Relaxed structures from a DFT study of these cases:
- (cyclopentadienyl)tris(dimethylamido)hafnium adsorbed on a full inhibitor layer of HCOOH (bound by HCOOH → CHO2* + ½ H2; 7.6 per nm²) on bare Ru(0001)
- the reaction HfCp(NMe2)3 → C11H22HfN3* + H* (by C-H scission; HfCp(NMe2)3 = (cyclopentadienyl)tris(dimethylamido)hafnium) at a full inhibitor layer of HCOOH (bound by HCOOH → CHO2* + ½ H2; 7.6 per nm²) on bare Ru(0001)
- the reaction [CHO2]* + HfCp(NMe2)3 → NMe2* + [CHO2]Hf(C5H5)(NMe2)2* (HfCp(NMe2)3 = (cyclopentadienyl)tris(dimethylamido)hafnium) at a full inhibitor layer of HCOOH (bound by HCOOH → CHO2* + ½ H2; 7.6 per nm²) on bare Ru(0001)
- the reaction HfCp(NMe2)3 → Hf(C5H5)(NMe2)2* + NMe2* (HfCp(NMe2)3 = (cyclopentadienyl)tris(dimethylamido)hafnium) at a full inhibitor layer of HCOOH (bound by HCOOH → CHO2* + ½ H2; 7.6 per nm²) on bare Ru(0001)
- (cyclopentadienyl)tris(dimethylamido)hafnium adsorbed on a full inhibitor layer of HCOOH (bound by HCOOH → CHO2* + ½ H2; 7.6 per nm²), less one molecule per cell, on bare Ru(0001)
- the reaction HfCp(NMe2)3 → C11H22HfN3* + H* (by C-H scission; HfCp(NMe2)3 = (cyclopentadienyl)tris(dimethylamido)hafnium) at a full inhibitor layer of HCOOH (bound by HCOOH → CHO2* + ½ H2; 7.6 per nm²), less one molecule per cell, on bare Ru(0001)
- the reaction HfCp(NMe2)3 → Hf(C5H5)(NMe2)2* + NMe2* (HfCp(NMe2)3 = (cyclopentadienyl)tris(dimethylamido)hafnium) at a full inhibitor layer of HCOOH (bound by HCOOH → CHO2* + ½ H2; 7.6 per nm²), less one molecule per cell, on bare Ru(0001)
- the reaction [CHO2]* + HfCp(NMe2)3 → NMe2* + [CHO2]Hf(C5H5)(NMe2)2* (HfCp(NMe2)3 = (cyclopentadienyl)tris(dimethylamido)hafnium) at a full inhibitor layer of HCOOH (bound by HCOOH → CHO2* + ½ H2; 7.6 per nm²), less one molecule per cell, on bare Ru(0001)

They can include metastable forms and reference structures, such as a clean host or a free molecule. Learned potentials proposed many of the starting structures, and made any amorphous part.

A slab (C22H34HfN3O22Ru100), relaxed in r2SCAN+rVV10 with the first 50 atoms held:
182
Lattice="13.485 0 0 -6.7425 11.6784 0 0 0 30" pbc="T T F"
Ru 0 1.557 6
Ru 2.697 1.557 6
Ru 5.394 1.557 6
Ru 8.091 1.557 6
Ru 10.788 1.557 6
Ru -1.349 3.893 6
Ru 1.348 3.893 6
Ru 4.045 3.893 6
Ru 6.742 3.893 6
Ru 9.439 3.893 6
Ru -2.697 6.229 6
Ru 0 6.229 6
Ru 2.697 6.229 6
Ru 5.394 6.229 6
Ru 8.091 6.229 6
Ru -4.046 8.564 6
Ru -1.349 8.564 6
Ru 1.348 8.564 6
Ru 4.045 8.564 6
Ru 6.742 8.564 6
Ru -5.394 10.9 6
Ru -2.697 10.9 6
Ru 0 10.9 6
Ru 2.697 10.9 6
Ru 5.394 10.9 6
Ru 1.348 0.779 8.126
Ru 4.045 0.779 8.126
Ru 6.742 0.779 8.126
Ru 9.439 0.779 8.126
Ru 12.136 0.779 8.126
Ru 0 3.114 8.126
Ru 2.697 3.114 8.126
Ru 5.394 3.114 8.126
Ru 8.091 3.114 8.126
Ru 10.788 3.114 8.126
Ru -1.349 5.45 8.126
Ru 1.348 5.45 8.126
Ru 4.045 5.45 8.126
Ru 6.742 5.45 8.126
Ru 9.439 5.45 8.126
Ru -2.697 7.786 8.126
Ru 0 7.786 8.126
Ru 2.697 7.786 8.126
Ru 5.394 7.786 8.126
Ru 8.091 7.786 8.126
Ru -4.046 10.121 8.126
Ru -1.349 10.121 8.126
Ru 1.348 10.121 8.126
Ru 4.045 10.121 8.126
Ru 6.742 10.121 8.126
Ru 5.389 1.548 10.233
Ru 2.692 1.555 10.248
Ru 5.403 6.22 10.248
Ru 1.347 8.573 10.249
Ru -2.712 10.904 10.243
Ru 0.015 10.906 10.249
Ru 0.01 1.56 10.254
Ru 8.089 1.551 10.261
Ru 10.791 1.562 10.251
Ru -1.349 3.894 10.254
Ru 1.346 3.902 10.262
Ru 4.039 3.892 10.25
Ru 6.751 3.887 10.26
Ru 9.432 3.888 10.268
Ru -2.695 6.223 10.259
Ru 0.007 6.232 10.262
Ru 2.702 6.228 10.253
Ru 8.094 6.224 10.261
Ru -4.05 8.561 10.256
Ru -1.345 8.554 10.253
Ru 4.045 8.564 10.253
Ru 6.741 8.56 10.258
Ru -5.392 10.897 10.261
Ru 2.694 10.904 10.257
Ru 5.395 10.898 10.256
Ru 2.685 7.799 12.249
Ru -1.343 10.119 12.245
Ru 1.367 0.738 12.304
Ru 4.094 0.774 12.294
Ru 6.645 0.792 12.312
Ru 9.479 0.778 12.285
Ru 12.136 0.791 12.281
Ru 0.012 3.12 12.295
Ru 2.666 3.1 12.304
Ru 5.38 3.116 12.258
Ru 8.066 3.076 12.34
Ru 10.792 3.145 12.296
Ru 4.054 5.446 12.289
Ru 6.753 5.446 12.298
Ru 9.465 5.432 12.304
Ru -1.299 5.48 12.302
Ru 1.404 5.483 12.307
Ru -2.715 7.794 12.292
Ru 0.003 7.799 12.297
Ru 5.359 7.79 12.29
Ru 8.067 7.754 12.302
Ru -4.03 10.093 12.303
Ru 1.346 10.132 12.32
Ru 4.043 10.093 12.293
Ru 6.756 10.128 12.295
N 5.302 0.85 14.024
O 9.781 0.768 14.324
H 5.377 3.012 14.316
O 1.311 0.496 14.379
O 12.013 0.84 14.357
O 2.394 3.031 14.38
O 0.148 3.127 14.362
O 10.779 3.37 14.358
O 9.623 5.296 14.368
O 3.978 5.429 14.372
O 6.814 5.568 14.359
O -1.09 5.713 14.373
O 1.749 5.72 14.403
O 7.912 7.534 14.373
O -0.082 7.729 14.381
O -2.814 7.927 14.375
O 5.164 7.923 14.378
O -3.955 9.854 14.381
O 4.063 9.879 14.386
O 6.85 10.272 14.372
H -1.35 10.426 14.412
O 1.167 10.478 14.368
O 8.066 2.976 14.46
H 7.566 1.034 14.773
C 5.122 2.056 14.833
C 10.89 0.839 14.908
C 1.257 3.029 14.927
C 10.212 4.338 14.925
C 2.877 5.579 14.946
C 7.36 6.546 14.924
C -0.599 6.72 14.933
C -3.433 8.858 14.94
C 4.654 8.917 14.942
C -6.043 11.226 14.933
C -1.531 11.39 14.926
C 7.985 1.956 15.184
H 4.09 2.145 15.172
H -2.524 11.352 15.378
C 1.563 10.082 15.487
H 1.873 9.032 15.596
H 5.776 2.044 15.713
H -0.775 11.449 15.719
H 10.858 0.9 16.002
H 1.245 2.96 16.024
H 10.234 4.343 16.022
H 2.897 5.598 16.046
H 7.354 6.539 16.022
H -0.616 6.725 16.032
H -3.496 8.817 16.037
H 4.696 8.936 16.041
H -6.054 11.231 16.031
O 8.316 1.971 16.412
O 1.592 10.81 16.512
H 6.941 3.679 16.956
H -0.893 9.181 17.39
H -2.558 10.868 17.616
H 5.36 3.784 17.752
H 4.111 11.173 17.791
C 6.432 3.582 17.912
Hf 7.813 0.65 18.006
H 4.634 0.819 18.147
H 10.658 2.12 18.333
H 0.597 9.316 18.325
C -0.443 9.636 18.291
N -0.562 11.081 18.26
C -1.963 11.437 18.348
N 6.64 2.279 18.508
H 6.804 4.383 18.574
C 3.517 11.62 18.574
C 10.153 1.321 18.857
H -0.964 9.207 19.161
H -2.384 11.205 19.34
C 2.655 10.923 19.445
H 2.505 9.855 19.469
C 6.033 2.264 19.826
H 4.958 2.497 19.779
C 9.227 1.48 19.914
C 8.756 0.194 20.278
H 6.125 1.284 20.3
H 8.92 2.416 20.353
H 6.492 3.012 20.492
H 1.302 11.651 21.059

A slab (C22H34HfN3O22Ru100), relaxed in r2SCAN+rVV10 with the first 50 atoms held:
182
Lattice="13.485 0 0 -6.7425 11.6784 0 0 0 30" pbc="T T F"
Ru 0 1.557 6
Ru 2.697 1.557 6
Ru 5.394 1.557 6
Ru 8.091 1.557 6
Ru 10.788 1.557 6
Ru -1.349 3.893 6
Ru 1.348 3.893 6
Ru 4.045 3.893 6
Ru 6.742 3.893 6
Ru 9.439 3.893 6
Ru -2.697 6.229 6
Ru 0 6.229 6
Ru 2.697 6.229 6
Ru 5.394 6.229 6
Ru 8.091 6.229 6
Ru -4.046 8.564 6
Ru -1.349 8.564 6
Ru 1.348 8.564 6
Ru 4.045 8.564 6
Ru 6.742 8.564 6
Ru -5.394 10.9 6
Ru -2.697 10.9 6
Ru 0 10.9 6
Ru 2.697 10.9 6
Ru 5.394 10.9 6
Ru 1.348 0.779 8.126
Ru 4.045 0.779 8.126
Ru 6.742 0.779 8.126
Ru 9.439 0.779 8.126
Ru 12.136 0.779 8.126
Ru 0 3.114 8.126
Ru 2.697 3.114 8.126
Ru 5.394 3.114 8.126
Ru 8.091 3.114 8.126
Ru 10.788 3.114 8.126
Ru -1.349 5.45 8.126
Ru 1.348 5.45 8.126
Ru 4.045 5.45 8.126
Ru 6.742 5.45 8.126
Ru 9.439 5.45 8.126
Ru -2.697 7.786 8.126
Ru 0 7.786 8.126
Ru 2.697 7.786 8.126
Ru 5.394 7.786 8.126
Ru 8.091 7.786 8.126
Ru -4.046 10.121 8.126
Ru -1.349 10.121 8.126
Ru 1.348 10.121 8.126
Ru 4.045 10.121 8.126
Ru 6.742 10.121 8.126
Ru 5.39 1.547 10.233
Ru 2.692 1.555 10.248
Ru 4.038 3.891 10.25
Ru 5.403 6.22 10.248
Ru 1.346 8.574 10.25
Ru -2.712 10.904 10.242
Ru 0.01 1.559 10.253
Ru 8.09 1.55 10.266
Ru 10.79 1.561 10.252
Ru -1.35 3.893 10.254
Ru 1.346 3.902 10.262
Ru 6.751 3.886 10.261
Ru 9.43 3.887 10.269
Ru -2.695 6.223 10.259
Ru 0.008 6.232 10.261
Ru 2.703 6.227 10.252
Ru 8.094 6.224 10.26
Ru -4.05 8.561 10.255
Ru -1.345 8.553 10.252
Ru 4.045 8.565 10.251
Ru 6.741 8.559 10.257
Ru -5.391 10.897 10.261
Ru 0.017 10.907 10.251
Ru 2.693 10.905 10.26
Ru 5.395 10.897 10.255
Ru 2.686 7.798 12.248
Ru -1.342 10.117 12.242
Ru 1.368 0.738 12.304
Ru 4.093 0.771 12.294
Ru 6.643 0.792 12.315
Ru 9.48 0.779 12.296
Ru 12.135 0.79 12.281
Ru 0.012 3.119 12.294
Ru 2.666 3.1 12.304
Ru 5.38 3.115 12.257
Ru 8.062 3.075 12.347
Ru 10.79 3.144 12.293
Ru 4.054 5.446 12.289
Ru 6.752 5.447 12.298
Ru 9.465 5.43 12.303
Ru -1.298 5.48 12.299
Ru 1.405 5.482 12.305
Ru -2.715 7.793 12.291
Ru 0.003 7.798 12.297
Ru 5.359 7.79 12.287
Ru 8.069 7.754 12.301
Ru -4.028 10.093 12.302
Ru 1.349 10.129 12.321
Ru 4.045 10.093 12.293
Ru 6.758 10.128 12.295
N 5.292 0.84 14.029
O 9.785 0.771 14.346
H 5.314 3.001 14.324
O 10.782 3.365 14.348
O 1.313 0.499 14.378
O 12.019 0.838 14.354
O 2.394 3.034 14.381
O 0.148 3.128 14.359
O 9.631 5.293 14.365
O 3.978 5.434 14.372
O 6.815 5.574 14.358
O -1.087 5.71 14.369
O 1.748 5.721 14.401
O 7.918 7.536 14.371
O -0.082 7.727 14.381
O -2.815 7.927 14.374
O 5.172 7.925 14.369
O -3.945 9.861 14.381
O 4.069 9.88 14.381
O 6.855 10.272 14.371
H -1.361 10.413 14.4
O 1.191 10.449 14.37
O 8.039 2.978 14.476
H 7.581 1.025 14.796
C 5.101 2.039 14.847
C 10.903 0.832 14.917
C 1.256 3.032 14.926
C 10.238 4.344 14.919
C 2.876 5.587 14.944
C 7.364 6.55 14.922
C -0.597 6.717 14.931
C -3.432 8.86 14.939
C 4.673 8.925 14.934
C -6.041 11.229 14.932
C -1.496 11.376 14.929
C 7.953 1.966 15.209
H 4.072 2.102 15.2
H -2.46 11.338 15.445
C 1.537 10.084 15.515
H 5.775 2.045 15.711
H 1.897 9.054 15.658
H -0.678 11.427 15.653
H 10.894 0.879 16.014
H 1.242 2.963 16.023
H 10.301 4.364 16.011
H 2.895 5.611 16.045
H 7.359 6.543 16.02
H -0.614 6.716 16.03
H -3.502 8.814 16.034
H 4.738 8.956 16.03
H -6.055 11.235 16.03
O 8.229 2.004 16.451
O 1.435 10.823 16.53
H 5.421 10.953 17.495
H 8.875 3.842 17.566
H 5.44 0.003 17.697
H 3.89 9.134 17.925
Hf 8.618 0.683 18.062
H 11.792 0.903 18.098
C 4.927 11.518 18.305
H 10.391 4.287 18.386
N 3.528 11.168 18.402
C 6.11 0.202 18.519
C 9.455 3.712 18.477
N 9.723 2.312 18.733
H 5.999 2.417 18.723
H 2.358 9.446 18.736
C 3.401 9.756 18.693
H 0.123 9.856 19.033
C 6.392 1.472 19.069
C 0.119 10.918 19.226
H 5.475 11.283 19.232
H 8.892 4.171 19.31
H 3.876 9.497 19.653
H 11.454 2.689 19.893
C 10.464 2.214 19.977
C 7.321 1.297 20.118
C 0.876 11.593 20.214
H 10.612 1.176 20.273
H 7.742 2.08 20.728
H 9.941 2.731 20.8
H 1.556 11.138 20.918
